Relaxed structures: Cmcm YBO3(100) on I-42d CuInSe2(101)

2 cells of YBO3(100) on 3 of CuInSe2(101), with [01-1] along [1-3-1]; the film is strained by −0.5% and −1.6% in the plane and +1.0% along its normal. The learned potential PET-MAD placed the film on the substrate, for up to three pairs of terminations. DFT then relaxed up to 6 Å on each side of the interface, with the rest of the substrate held and the rest of the film rigid, and the same atoms of each slab alone.

The interface (48 B, 30 Cu, 30 In, 144 O, 60 Se and 48 Y atoms), relaxed in r2SCAN+rVV10:
360
Lattice="8.6791 6.4874 0 -8.6791 6.4874 0 0 0 61.44" pbc="T T F"
Se 1.609 2.059 6.878
Se -1.284 8.546 6.878
Se 4.502 8.546 6.878
Cu 0.001 0.68 7.651
Cu -2.892 7.167 7.651
Cu 2.894 7.167 7.651
Cu 0.295 3.376 8.246
Cu -2.598 9.863 8.246
Cu 3.188 9.863 8.246
Se -4.482 5.729 8.425
Se 1.304 5.729 8.425
Se 7.09 5.729 8.425
In -5.903 7.874 9.069
In -0.117 7.874 9.069
In 5.669 7.874 9.069
Se -1.355 3.284 9.884
Se -4.248 9.772 9.884
Se 1.538 9.772 9.884
In -2.915 5.309 10.473
In 2.871 5.309 10.473
In -0.022 11.796 10.473
Se -7.224 7.289 11.275
Se -1.438 7.289 11.275
Se 4.348 7.289 11.275
Cu 0 2.654 11.768
Cu -2.893 9.141 11.768
Cu 2.893 9.141 11.768
Se -4.514 4.598 12.415
Se 1.272 4.598 12.415
Se -1.621 11.085 12.415
Cu -5.786 6.542 13.062
Cu 0 6.542 13.062
Cu 5.786 6.542 13.062
Se -1.446 1.922 13.553
Se -4.34 8.409 13.553
Se 1.446 8.409 13.553
In -2.893 3.944 14.357
In 2.893 3.944 14.357
In 0 10.431 14.357
Se -7.058 5.888 15.004
Se -1.272 5.888 15.004
Se 4.514 5.888 15.004
In 0 1.345 15.652
In -2.893 7.833 15.652
In 2.893 7.833 15.652
Se -4.34 3.368 16.455
Se 1.446 3.368 16.455
Se -1.446 9.855 16.455
Cu -5.786 5.234 16.946
Cu 0 5.234 16.946
Cu 5.786 5.234 16.946
Se -4.514 7.178 17.594
Se 1.272 7.178 17.594
Se 7.058 7.178 17.594
Cu -2.893 2.635 18.241
Cu 2.893 2.635 18.241
Cu 0 9.123 18.241
Se -1.447 4.502 18.732
Se 4.34 4.502 18.732
Se 1.446 10.989 18.732
In 0 0.037 19.536
In -2.893 6.524 19.536
In 2.893 6.524 19.536
Se 1.621 1.981 20.183
Se -1.272 8.469 20.183
Se 4.514 8.469 20.183
In 0 3.926 20.831
In -2.893 10.413 20.831
In 2.893 10.413 20.831
Se -4.34 5.948 21.634
Se 1.447 5.948 21.634
Se 7.233 5.948 21.634
Cu -5.786 7.814 22.125
Cu 0 7.814 22.125
Cu 5.786 7.814 22.125
Se -1.621 3.271 22.773
Se 4.165 3.271 22.773
Se 1.272 9.759 22.773
Cu -2.893 5.216 23.42
Cu 2.893 5.216 23.42
Cu 0 11.703 23.42
Se -7.233 7.082 23.911
Se -1.446 7.082 23.911
Se 4.339 7.082 23.911
In 0 2.617 24.715
In -2.893 9.104 24.715
In 2.893 9.104 24.715
Se -4.165 4.561 25.362
Se 1.621 4.561 25.362
Se -1.272 11.049 25.362
In -5.786 6.506 26.009
In 0 6.506 26.009
In 5.786 6.506 26.009
Se 1.458 8.479 26.847
Se -4.362 8.56 26.796
Se -1.443 2.035 26.85
Cu -0.014 10.343 27.306
Cu -3.037 3.818 27.389
Cu 2.739 3.815 27.414
Se -1.676 5.832 27.848
Se -7.445 5.857 27.798
Se 4.066 5.804 27.904
Cu -2.853 7.838 28.53
Cu 0.037 1.315 28.632
Cu 2.67 7.61 28.792
Se 4.243 9.371 29.171
Se -1.282 9.548 29.192
Se 1.426 3.151 29.375
In -5.483 5.24 29.449
In 5.825 5.066 29.622
In -0.105 5.191 29.839
Se -4.287 7.314 30.36
Se 7.357 6.982 30.576
Se 1.44 7.09 30.898
Se -2.369 4.888 31.093
Se 1.305 11.804 31.173
In -2.834 2.391 31.37
In 0.282 9.44 31.435
In 2.862 2.539 31.637
Se 4.647 4.451 31.835
O 1.725 3.527 33.318
O -0.732 9.977 33.313
O -5.196 7.866 33.426
O 5.959 7.995 33.36
O -0.804 3.55 33.484
Y 6.903 5.71 33.483
Y 2.674 5.829 33.508
O -2.621 7.813 33.469
O 3.504 7.915 33.484
O 1.701 9.98 33.546
Y -6.098 5.661 33.644
Y -1.714 5.704 33.665
B 0.465 3.864 33.974
B -3.886 7.525 34.001
B 4.746 7.633 34.072
B 0.45 10.342 34.092
O 0.52 5.398 34.151
O -3.944 6.011 34.186
O 0.367 11.843 34.214
O 4.844 6.151 34.263
Y -1.676 2.507 35.333
Y -1.778 8.926 35.283
Y 2.634 2.489 35.374
O 0.522 3.259 35.39
O -2.637 4.536 35.441
O 3.533 4.555 35.379
B 4.802 5.248 35.432
B -8.282 6.22 35.429
B 0.488 6.212 35.427
O -7.005 6.91 35.39
O -0.773 6.916 35.428
O 1.737 6.913 35.445
O 7.815 6.92 35.378
O -3.93 8.158 35.399
O 4.819 8.251 35.446
Y 2.599 8.953 35.374
O 0.355 9.732 35.447
O -2.615 11.013 35.371
O -5.17 4.509 35.472
B -3.914 5.213 35.458
O 0.46 5.351 36.641
O -3.906 6.076 36.666
O 4.794 6.081 36.667
O 0.421 11.868 36.656
B 0.473 3.852 36.773
B -3.904 7.579 36.787
B 4.8 7.608 36.811
B 0.401 10.347 36.818
O -0.775 3.489 37.381
O 1.702 3.504 37.416
Y -6.085 5.716 37.394
Y -1.715 5.725 37.387
Y 2.626 5.729 37.382
Y 6.944 5.724 37.389
O -5.14 7.94 37.412
O -2.657 7.939 37.388
O 3.556 7.939 37.432
O 6.03 7.935 37.445
O 1.651 9.998 37.421
O -0.819 10.024 37.463
O -5.147 4.684 39.13
O -2.676 4.715 39.127
O 3.533 4.684 39.13
O 6.003 4.715 39.127
O -0.783 6.731 39.126
O 7.896 6.731 39.126
O -6.993 6.765 39.129
O 1.686 6.765 39.129
Y -1.73 2.481 39.176
Y 2.61 2.479 39.177
Y -1.73 8.968 39.176
Y 2.61 8.966 39.177
B 0.447 0.625 39.754
B -3.906 4.338 39.753
B 4.773 4.338 39.753
B 0.447 7.112 39.754
O 0.435 2.118 39.896
O 0.435 8.605 39.896
O -3.897 9.332 39.896
O 4.782 9.332 39.896
B 0.427 2.978 41.13
O -0.841 3.667 41.13
O 1.678 3.688 41.13
O -3.905 4.952 41.13
O 4.774 4.952 41.13
Y -6.069 5.722 41.129
Y -1.731 5.725 41.13
Y 2.61 5.722 41.129
Y 6.949 5.724 41.13
O -8.235 6.498 41.13
O 0.444 6.498 41.13
O -5.138 7.756 41.129
O -2.619 7.781 41.129
O 3.541 7.756 41.129
O 6.06 7.781 41.129
B -3.886 8.471 41.129
B 4.793 8.471 41.129
B 0.427 9.465 41.13
O -0.841 10.155 41.13
O 1.678 10.176 41.13
O 0.435 2.119 42.364
O 0.435 8.606 42.364
O -3.896 9.33 42.364
O 4.783 9.33 42.364
B 0.446 0.624 42.507
B -3.906 4.337 42.507
B 4.773 4.337 42.507
B 0.446 7.112 42.507
Y -1.73 2.481 43.085
Y 2.61 2.478 43.081
O -5.147 4.682 43.13
O -2.678 4.717 43.133
O 3.532 4.681 43.13
O 6.002 4.717 43.133
O -0.783 6.731 43.133
O 7.896 6.731 43.133
O -6.993 6.764 43.129
O 1.686 6.764 43.129
Y -1.73 8.968 43.085
Y 2.61 8.966 43.081
O -0.783 3.487 44.837
O 1.686 3.521 44.84
O -5.147 7.928 44.841
O 3.532 7.928 44.841
O -2.676 7.959 44.838
O 6.003 7.959 44.838
O -0.783 9.975 44.837
O 1.686 10.008 44.84
Y -6.069 5.723 44.887
Y -1.73 5.725 44.887
Y 2.61 5.723 44.887
Y 6.949 5.725 44.887
B 0.447 3.868 45.464
B -3.906 7.582 45.464
B 4.773 7.582 45.464
B 0.447 10.356 45.464
O 0.435 5.361 45.606
O -3.897 6.088 45.607
O 4.782 6.088 45.607
O 0.435 11.849 45.606
Y -1.731 2.481 46.84
Y 2.61 2.478 46.839
O 0.444 3.254 46.841
O -5.138 4.512 46.84
O -2.619 4.538 46.839
O 3.541 4.512 46.84
O 6.06 4.538 46.839
B -3.886 5.227 46.84
B 4.793 5.227 46.84
B -8.253 6.221 46.84
B 0.426 6.221 46.84
O -7.001 6.932 46.84
O -0.841 6.911 46.841
O 1.678 6.932 46.84
O 7.838 6.911 46.841
O -3.905 8.196 46.841
O 4.774 8.196 46.841
Y -1.731 8.968 46.84
Y 2.61 8.966 46.839
O 0.444 9.741 46.841
O 0.435 5.362 48.075
O -3.896 6.086 48.074
O 4.783 6.086 48.074
O 0.435 11.85 48.075
B 0.446 3.868 48.217
B -3.906 7.581 48.217
B 4.773 7.581 48.217
B 0.446 10.355 48.217
O -0.783 3.487 48.843
O 1.686 3.52 48.84
Y -6.069 5.722 48.792
Y -1.73 5.725 48.795
Y 2.61 5.722 48.792
Y 6.949 5.725 48.795
O -5.147 7.925 48.841
O 3.532 7.925 48.841
O -2.678 7.96 48.843
O 6.001 7.96 48.843
O -0.783 9.975 48.843
O 1.686 10.008 48.84
Y -1.731 2.481 50.559
Y 2.61 2.48 50.556
O -5.132 4.702 50.563
O -2.666 4.698 50.56
O 3.547 4.702 50.563
O 6.013 4.698 50.56
O -7.008 6.745 50.562
O -0.794 6.748 50.561
O 1.671 6.745 50.562
O 7.885 6.748 50.561
Y -1.731 8.968 50.559
Y 2.61 8.967 50.556
B 0.44 0.601 51.188
B -3.899 4.359 51.188
B 4.78 4.359 51.188
B 0.44 7.088 51.188
O 0.441 2.123 51.319
O 0.441 8.611 51.319
O -3.903 9.324 51.32
O 4.776 9.324 51.32
B 0.441 3.006 52.498
O -0.832 3.689 52.505
O 1.712 3.688 52.504
O -5.172 7.759 52.506
O -2.628 7.759 52.504
O 3.507 7.759 52.506
O 6.051 7.759 52.504
B -3.9 8.442 52.498
B 4.779 8.441 52.498
B 0.441 9.493 52.498
O -0.832 10.176 52.505
O 1.712 10.176 52.504
O -3.898 4.928 52.593
O 4.781 4.928 52.593
O -8.24 6.519 52.593
O 0.439 6.519 52.593
Y -6.069 5.723 52.733
Y -1.73 5.725 52.739
Y 2.61 5.723 52.733
Y 6.949 5.725 52.739
O 0.442 2.249 53.795
O 0.442 8.737 53.795
O -3.897 9.197 53.797
O 4.782 9.197 53.797
B 0.441 0.679 53.991
B -3.899 4.281 53.991
B 4.78 4.281 53.991
B 0.441 7.166 53.991
Y -1.729 2.482 54.236
Y 2.61 2.481 54.235
Y -1.729 8.969 54.236
Y 2.61 8.968 54.235
O -5.173 4.533 54.556
O -2.627 4.534 54.559
O 3.506 4.533 54.556
O 6.052 4.534 54.559
O -6.967 6.911 54.557
O -0.833 6.915 54.558
O 1.712 6.911 54.557
O 7.846 6.915 54.558

The strained slab of Cmcm YBO3(100) alone (48 B, 144 O and 48 Y atoms), relaxed in r2SCAN+rVV10:
240
Lattice="8.6791 6.4874 0 -8.6791 6.4874 0 0 0 34.56" pbc="T T F"
O -0.857 3.662 6.715
O 1.694 3.661 6.716
O -5.196 7.768 6.717
O -2.646 7.768 6.715
O 3.483 7.769 6.716
O 6.034 7.769 6.714
O -0.855 10.15 6.716
O 1.696 10.147 6.716
Y -6.091 5.715 7.037
Y -1.749 5.716 7.037
Y 2.591 5.714 7.037
Y 6.927 5.714 7.036
B 0.418 3.914 7.282
B -3.921 7.515 7.283
B 4.759 7.517 7.282
B 0.421 10.401 7.282
O 0.422 5.478 7.487
O -3.919 5.951 7.486
O 4.76 5.951 7.489
O 0.418 11.965 7.487
Y -1.751 2.471 8.539
Y 2.588 2.471 8.541
Y -1.751 8.958 8.537
Y 2.589 8.959 8.545
O 0.418 3.265 8.681
O -3.92 8.165 8.681
O 4.76 8.165 8.682
O 0.416 9.752 8.681
O -5.191 4.506 8.77
O -2.65 4.506 8.77
O 3.487 4.505 8.769
B -3.92 5.192 8.773
B 4.759 5.191 8.774
B -8.26 6.237 8.773
B 0.421 6.237 8.773
O -6.989 6.924 8.768
O -0.85 6.924 8.767
O 1.69 6.925 8.772
O 7.828 6.924 8.771
O -2.649 10.992 8.77
O 0.42 5.357 9.953
O -3.922 6.074 9.952
O 4.757 6.072 9.953
O 0.422 11.844 9.953
B 0.418 3.831 10.086
B -3.92 7.599 10.086
B 4.759 7.598 10.086
B 0.418 10.318 10.086
O -0.819 3.495 10.709
O 1.653 3.493 10.709
Y -6.09 5.716 10.712
Y -1.751 5.715 10.711
Y 2.588 5.715 10.713
Y 6.929 5.715 10.711
O -5.156 7.938 10.707
O -2.684 7.935 10.709
O 3.524 7.937 10.708
O 5.995 7.934 10.71
O -0.817 9.983 10.711
O 1.655 9.979 10.706
O -5.168 4.676 12.43
O -2.697 4.707 12.427
O 3.511 4.676 12.43
O 5.982 4.707 12.427
O -0.804 6.722 12.426
O 7.875 6.722 12.426
O -7.014 6.756 12.428
O 1.665 6.756 12.428
Y -1.752 2.472 12.476
Y 2.589 2.47 12.476
Y -1.752 8.96 12.476
Y 2.589 8.957 12.476
B 0.425 0.616 13.053
B -3.927 4.33 13.053
B 4.752 4.33 13.053
B 0.425 7.103 13.053
O 0.413 2.109 13.195
O 0.413 8.596 13.195
O -3.918 9.323 13.195
O 4.761 9.323 13.195
B 0.405 2.969 14.429
O -0.862 3.658 14.43
O 1.657 3.68 14.429
O -3.926 4.943 14.43
O 4.753 4.943 14.43
Y -6.091 5.713 14.428
Y -1.752 5.716 14.429
Y 2.588 5.713 14.428
Y 6.927 5.716 14.429
O -8.256 6.489 14.43
O 0.423 6.489 14.43
O -5.159 7.747 14.428
O 3.52 7.747 14.428
O -2.64 7.773 14.428
O 6.039 7.772 14.428
B -3.908 8.462 14.428
B 4.771 8.462 14.428
B 0.405 9.456 14.429
O -0.862 10.146 14.43
O 1.657 10.167 14.429
O 0.414 2.11 15.664
O 0.414 8.597 15.664
O -3.917 9.321 15.663
O 4.762 9.321 15.663
B 0.425 0.615 15.806
B -3.927 4.328 15.806
B 4.752 4.328 15.806
B 0.425 7.103 15.806
Y -1.752 2.472 16.384
Y 2.589 2.47 16.381
O -5.168 4.673 16.43
O -2.699 4.708 16.432
O 3.511 4.673 16.43
O 5.98 4.708 16.432
O -0.804 6.722 16.432
O 7.875 6.722 16.432
O -7.014 6.755 16.429
O 1.665 6.755 16.429
Y -1.752 8.96 16.384
Y 2.589 8.957 16.381
O -0.804 3.478 18.136
O 1.665 3.512 18.139
O -5.168 7.919 18.14
O 3.511 7.919 18.14
O -2.697 7.95 18.137
O 5.982 7.95 18.137
O -0.804 9.966 18.136
O 1.665 9.999 18.139
Y -6.09 5.714 18.187
Y -1.752 5.716 18.186
Y 2.589 5.714 18.187
Y 6.927 5.716 18.186
B 0.425 3.859 18.763
B -3.927 7.573 18.763
B 4.752 7.573 18.763
B 0.425 10.347 18.763
O 0.413 5.353 18.906
O -3.918 6.079 18.906
O 4.761 6.079 18.906
O 0.413 11.84 18.906
Y -1.752 2.472 20.14
Y 2.588 2.469 20.139
O 0.423 3.245 20.14
O -5.159 4.504 20.139
O -2.64 4.529 20.139
O 3.52 4.503 20.139
O 6.039 4.529 20.139
B -3.908 5.219 20.139
B 4.771 5.219 20.139
B -8.274 6.212 20.14
B 0.405 6.212 20.14
O -7.022 6.923 20.14
O -0.862 6.902 20.14
O 1.657 6.923 20.14
O 7.817 6.902 20.14
O -3.926 8.187 20.14
O 4.753 8.187 20.14
Y -1.752 8.959 20.14
Y 2.588 8.957 20.139
O 0.423 9.733 20.14
O 0.414 5.353 21.374
O -3.917 6.078 21.373
O 4.762 6.078 21.373
O 0.414 11.841 21.374
B 0.425 3.859 21.517
B -3.927 7.572 21.517
B 4.752 7.572 21.517
B 0.425 10.346 21.517
O -0.804 3.478 22.142
O 1.665 3.511 22.139
Y -6.09 5.713 22.091
Y -1.752 5.716 22.095
Y 2.589 5.713 22.091
Y 6.927 5.716 22.095
O -5.168 7.916 22.14
O 3.511 7.916 22.14
O -2.699 7.952 22.143
O 5.98 7.952 22.143
O -0.804 9.966 22.142
O 1.665 9.999 22.139
Y -1.752 2.472 23.858
Y 2.589 2.471 23.855
O -5.154 4.693 23.862
O -2.688 4.689 23.86
O 3.526 4.693 23.862
O 5.991 4.689 23.86
O -7.029 6.736 23.861
O -0.816 6.739 23.86
O 1.65 6.736 23.861
O 7.864 6.739 23.86
Y -1.752 8.959 23.858
Y 2.589 8.959 23.855
B 0.419 0.592 24.487
B -3.921 4.35 24.487
B 4.758 4.35 24.487
B 0.419 7.079 24.487
O 0.42 2.115 24.619
O 0.42 8.602 24.619
O -3.924 9.315 24.619
O 4.755 9.315 24.619
B 0.42 2.997 25.798
O -0.853 3.68 25.805
O 1.691 3.68 25.803
O -5.193 7.75 25.805
O -2.649 7.75 25.803
O 3.486 7.75 25.805
O 6.029 7.75 25.803
B -3.921 8.433 25.797
B 4.758 8.433 25.797
B 0.42 9.484 25.798
O -0.853 10.167 25.805
O 1.691 10.167 25.803
O -3.919 4.92 25.892
O 4.76 4.92 25.892
O -8.261 6.51 25.893
O 0.418 6.51 25.893
Y -6.09 5.714 26.032
Y -1.751 5.717 26.038
Y 2.589 5.714 26.032
Y 6.928 5.717 26.038
O 0.42 2.24 27.095
O 0.42 8.728 27.095
O -3.919 9.188 27.096
O 4.76 9.188 27.096
B 0.419 0.67 27.29
B -3.92 4.273 27.29
B 4.759 4.273 27.29
B 0.419 7.158 27.29
Y -1.751 2.473 27.535
Y 2.589 2.472 27.535
Y -1.751 8.96 27.535
Y 2.589 8.959 27.535
O -5.194 4.524 27.855
O -2.648 4.525 27.858
O 3.485 4.524 27.855
O 6.031 4.525 27.858
O -6.988 6.902 27.856
O -0.854 6.907 27.857
O 1.691 6.902 27.856
O 7.825 6.907 27.857

The interface (48 B, 30 Cu, 30 In, 144 O, 60 Se and 48 Y atoms), relaxed in r2SCAN+rVV10:
360
Lattice="8.6791 6.4874 0 -8.6791 6.4874 0 0 0 61.44" pbc="T T F"
Se -4.401 5.8 6.706
Se 1.385 5.8 6.706
Se 7.171 5.8 6.706
Se -1.185 3.359 7.874
Se -4.078 9.846 7.874
Se 1.708 9.846 7.874
In -5.349 7.661 8.082
In 0.437 7.661 8.082
In 6.223 7.661 8.082
In -2.87 5.156 8.649
In 2.916 5.156 8.649
In 0.023 11.643 8.649
Se -7.359 7.267 9.609
Se -1.573 7.267 9.609
Se 4.214 7.267 9.609
Cu -0.144 2.715 9.931
Cu -3.037 9.202 9.931
Cu 2.749 9.202 9.931
Se -4.494 4.567 10.644
Se 1.292 4.567 10.644
Se -1.601 11.055 10.644
Cu -5.768 6.517 11.273
Cu 0.018 6.517 11.273
Cu 5.804 6.517 11.273
Se -1.458 1.921 11.8
Se -4.351 8.408 11.8
Se 1.434 8.408 11.8
In -2.893 3.944 12.595
In 2.893 3.944 12.595
In 0 10.431 12.595
Se -7.058 5.888 13.242
Se -1.272 5.888 13.242
Se 4.514 5.888 13.242
In 0 1.345 13.89
In -2.893 7.833 13.89
In 2.893 7.833 13.89
Se -4.34 3.368 14.693
Se 1.446 3.368 14.693
Se -1.446 9.855 14.693
Cu -5.786 5.234 15.184
Cu 0 5.234 15.184
Cu 5.786 5.234 15.184
Se -4.514 7.178 15.832
Se 1.272 7.178 15.832
Se 7.058 7.178 15.832
Cu -2.893 2.635 16.479
Cu 2.893 2.635 16.479
Cu 0 9.123 16.479
Se -1.447 4.502 16.97
Se 4.34 4.502 16.97
Se 1.446 10.989 16.97
In 0 0.037 17.774
In -2.893 6.524 17.774
In 2.893 6.524 17.774
Se 1.621 1.981 18.421
Se -1.272 8.469 18.421
Se 4.514 8.469 18.421
In 0 3.926 19.068
In -2.893 10.413 19.068
In 2.893 10.413 19.068
Se -4.34 5.948 19.872
Se 1.447 5.948 19.872
Se 7.233 5.948 19.872
Cu -5.786 7.814 20.363
Cu 0 7.814 20.363
Cu 5.786 7.814 20.363
Se -1.621 3.271 21.011
Se 4.165 3.271 21.011
Se 1.272 9.759 21.011
Cu -2.893 5.216 21.658
Cu 2.893 5.216 21.658
Cu 0 11.703 21.658
Se -7.233 7.082 22.149
Se -1.446 7.082 22.149
Se 4.339 7.082 22.149
In 0 2.617 22.953
In -2.893 9.104 22.953
In 2.893 9.104 22.953
Se -4.165 4.561 23.6
Se 1.621 4.561 23.6
Se -1.272 11.049 23.6
In -5.786 6.506 24.247
In 0 6.506 24.247
In 5.786 6.506 24.247
Se -1.446 2.041 25.051
Se -4.339 8.528 25.051
Se 1.447 8.528 25.051
Cu -2.893 3.907 25.542
Cu 2.893 3.907 25.542
Cu 0 10.395 25.542
Se -7.407 5.852 26.189
Se -1.621 5.852 26.189
Se 4.165 5.851 26.189
Cu -2.886 7.796 26.826
Cu 2.928 7.819 26.812
Cu -0.022 1.295 26.87
Se 1.438 3.178 27.308
Se -1.446 9.665 27.306
Se 4.373 9.668 27.336
In 5.851 5.226 28.092
In -5.862 5.107 28.156
In -0.073 5.137 28.163
Se 1.48 7.162 28.62
Se -4.257 7.097 28.683
Se 7.428 7.179 28.871
In 2.93 2.662 29.373
In -0.006 9.179 29.442
In -2.92 2.619 29.507
Cu -2.541 6.373 30.049
Se 4.396 4.673 30.194
Cu 3.094 6.593 30.169
Se -1.278 4.453 30.385
Cu -8.121 6.896 30.395
Se 1.459 11.192 30.355
Se -1.55 8.135 31.207
Se 3.863 8.565 31.157
Se 1.69 2.122 31.582
Cu -3.074 9.862 31.668
Cu -5.481 4.172 32.082
Cu 0.378 4.039 32.198
O -5.44 5.483 33.51
O 0.787 5.521 33.504
O -1.009 3.305 33.649
O 3.324 5.57 33.611
O -3.542 9.806 33.583
O 0.725 12.037 33.645
O -3.546 3.352 33.689
O -1.028 9.793 33.72
Y -0.091 1.17 33.831
Y -4.527 7.686 33.756
Y -0.18 7.674 33.784
Y 4.203 7.681 33.828
B 2.047 5.841 34.133
B -2.292 3.017 34.218
B -6.687 5.799 34.197
O 1.987 7.37 34.332
B -2.292 9.484 34.255
O -6.604 7.298 34.426
O 6.396 7.949 34.355
O -2.361 7.96 34.373
Y -4.451 4.383 35.523
Y -0.131 4.402 35.542
Y 4.169 4.445 35.453
O 1.998 5.202 35.541
Y -0.145 10.893 35.488
B 2.058 1.648 35.649
O 0.791 2.346 35.616
O -2.268 3.621 35.622
O -6.616 5.156 35.577
O -3.612 6.45 35.577
O -1.062 6.441 35.564
O 5.128 6.449 35.624
O 7.653 6.46 35.635
B -2.337 7.134 35.608
B 6.388 7.144 35.63
B 2.011 8.151 35.618
O -5.36 8.847 35.588
O 0.754 8.843 35.635
O 3.284 8.836 35.612
O -2.369 10.111 35.619
O 2.027 7.276 36.819
O -2.31 7.979 36.826
O 6.378 8.004 36.841
B 2.025 5.772 36.944
O -6.628 7.283 36.852
B -2.294 3.02 36.986
B -6.632 5.755 36.971
B -2.328 9.508 36.99
Y -0.131 1.139 37.581
O -3.541 3.369 37.597
O -1.058 3.362 37.617
O -5.4 5.412 37.599
O 0.79 5.415 37.574
O 3.266 5.408 37.555
Y -4.468 7.641 37.58
Y -0.142 7.65 37.568
Y 4.202 7.634 37.57
O -3.551 9.825 37.64
O -1.083 9.849 37.6
O 0.808 11.904 37.592
O 0.786 2.189 39.309
O -3.531 6.627 39.307
O -1.06 6.596 39.31
O 5.148 6.627 39.307
O 7.619 6.596 39.31
O -5.424 8.643 39.306
O 3.255 8.643 39.306
O 0.786 8.676 39.309
Y -4.477 4.393 39.356
Y -0.138 4.391 39.357
Y 4.202 4.393 39.356
Y -0.138 10.878 39.357
B 2.025 2.536 39.933
B -2.301 6.25 39.933
B 6.378 6.25 39.933
B 2.025 9.024 39.933
O 2.038 4.029 40.076
O -2.31 4.756 40.076
O 2.038 10.517 40.076
O -2.31 11.244 40.076
Y -0.137 1.146 41.308
O 2.028 1.922 41.31
O -3.588 3.206 41.308
O -1.069 3.18 41.309
B -2.321 3.896 41.309
B 2.046 4.889 41.309
O -5.366 5.579 41.31
O 0.794 5.6 41.309
O 3.313 5.579 41.31
O -2.302 6.864 41.31
O 6.377 6.864 41.31
Y -4.476 7.636 41.309
Y -0.138 7.634 41.308
Y 4.203 7.636 41.309
O 2.028 8.409 41.31
O -3.588 9.693 41.308
O -1.069 9.668 41.309
B -2.321 10.383 41.309
B 2.045 11.377 41.309
O 0.794 12.088 41.309
O 2.037 4.03 42.544
O -2.311 4.755 42.543
O 2.037 10.518 42.544
O -2.311 11.242 42.543
B 2.026 2.536 42.686
B -2.301 6.249 42.686
B 6.378 6.249 42.686
B 2.026 9.023 42.686
O 0.786 2.188 43.309
Y -4.477 4.393 43.264
Y -0.138 4.39 43.261
Y 4.202 4.393 43.264
O -3.53 6.628 43.312
O -1.06 6.593 43.31
O 5.15 6.628 43.312
O 7.619 6.593 43.31
O -5.424 8.643 43.312
O 3.255 8.643 43.312
O 0.786 8.676 43.309
Y -0.138 10.878 43.261
O -3.531 3.384 45.017
O -1.06 3.353 45.02
O -5.424 5.399 45.016
O 0.786 5.433 45.019
O 3.255 5.399 45.016
O -1.06 9.84 45.02
O -3.531 9.871 45.017
O 0.786 11.92 45.019
Y -0.138 1.147 45.067
Y -4.477 7.636 45.066
Y -0.138 7.634 45.067
Y 4.202 7.636 45.066
B -2.301 3.007 45.643
B -6.654 5.78 45.644
B 2.025 5.78 45.644
B -2.301 9.494 45.643
O -6.642 7.273 45.786
O 2.038 7.273 45.786
O -2.31 8 45.786
O 6.369 8 45.786
B 2.046 1.646 47.02
O 0.794 2.357 47.02
O -2.302 3.62 47.02
Y -4.476 4.393 47.02
Y -0.138 4.39 47.019
Y 4.203 4.393 47.02
O -6.651 5.166 47.02
O 2.028 5.166 47.02
O -3.588 6.449 47.019
O -1.069 6.424 47.019
O 5.091 6.449 47.019
O 7.61 6.424 47.019
B -2.321 7.139 47.019
B 6.358 7.139 47.019
B 2.046 8.133 47.02
O -5.366 8.823 47.021
O 0.794 8.844 47.02
O 3.313 8.823 47.021
O -2.302 10.107 47.02
Y -0.137 10.877 47.019
O -6.642 7.274 48.254
O 2.037 7.274 48.254
O -2.311 7.998 48.254
O 6.368 7.998 48.254
B -2.301 3.005 48.397
B -6.654 5.78 48.397
B 2.026 5.78 48.397
B -2.301 9.493 48.397
Y -0.138 1.147 48.971
O -1.06 3.35 49.02
O -3.53 3.385 49.023
O -5.424 5.399 49.023
O 0.786 5.432 49.019
O 3.255 5.399 49.023
Y -4.477 7.637 48.975
Y -0.138 7.634 48.971
Y 4.202 7.637 48.975
O -1.06 9.837 49.02
O -3.53 9.872 49.023
O 0.786 11.919 49.019
O 0.801 2.169 50.741
Y -4.476 4.393 50.738
Y -0.138 4.392 50.735
Y 4.203 4.393 50.738
O -3.541 6.61 50.74
O -1.075 6.614 50.742
O 5.139 6.61 50.74
O 7.604 6.614 50.742
O -5.413 8.66 50.741
O 0.801 8.657 50.741
O 3.266 8.66 50.741
Y -0.138 10.879 50.735
B 2.032 2.513 51.368
B -2.308 6.271 51.367
B 6.371 6.271 51.367
B 2.032 9 51.368
O 2.031 4.035 51.499
O -2.304 4.748 51.499
O 2.031 10.523 51.499
O -2.304 11.236 51.499
O -3.579 3.184 52.684
O -1.035 3.183 52.685
B -2.307 3.866 52.677
B 2.031 4.918 52.678
O -5.375 5.6 52.685
O 0.76 5.6 52.684
O 3.304 5.6 52.685
O -3.579 9.671 52.684
O -1.035 9.671 52.685
B -2.307 10.353 52.677
B 2.031 11.405 52.678
O 0.76 12.088 52.684
O 2.033 1.944 52.773
O -2.309 6.84 52.773
O 6.37 6.84 52.773
O 2.033 8.431 52.773
Y -0.138 1.147 52.913
Y -4.477 7.637 52.918
Y -0.138 7.635 52.913
Y 4.202 7.637 52.918
O 2.03 4.161 53.975
O -2.31 4.621 53.976
O 2.03 10.648 53.975
O -2.31 11.109 53.976
B 2.031 2.591 54.17
B -2.308 6.193 54.17
B 6.371 6.193 54.17
B 2.031 9.078 54.17
Y -4.478 4.394 54.415
Y -0.138 4.393 54.415
Y 4.201 4.394 54.415
Y -0.138 10.88 54.415
O 0.76 2.336 54.737
O -3.58 6.446 54.738
O -1.034 6.444 54.735
O 5.099 6.446 54.738
O 7.645 6.444 54.735
O -5.374 8.827 54.737
O 0.76 8.823 54.737
O 3.305 8.827 54.737
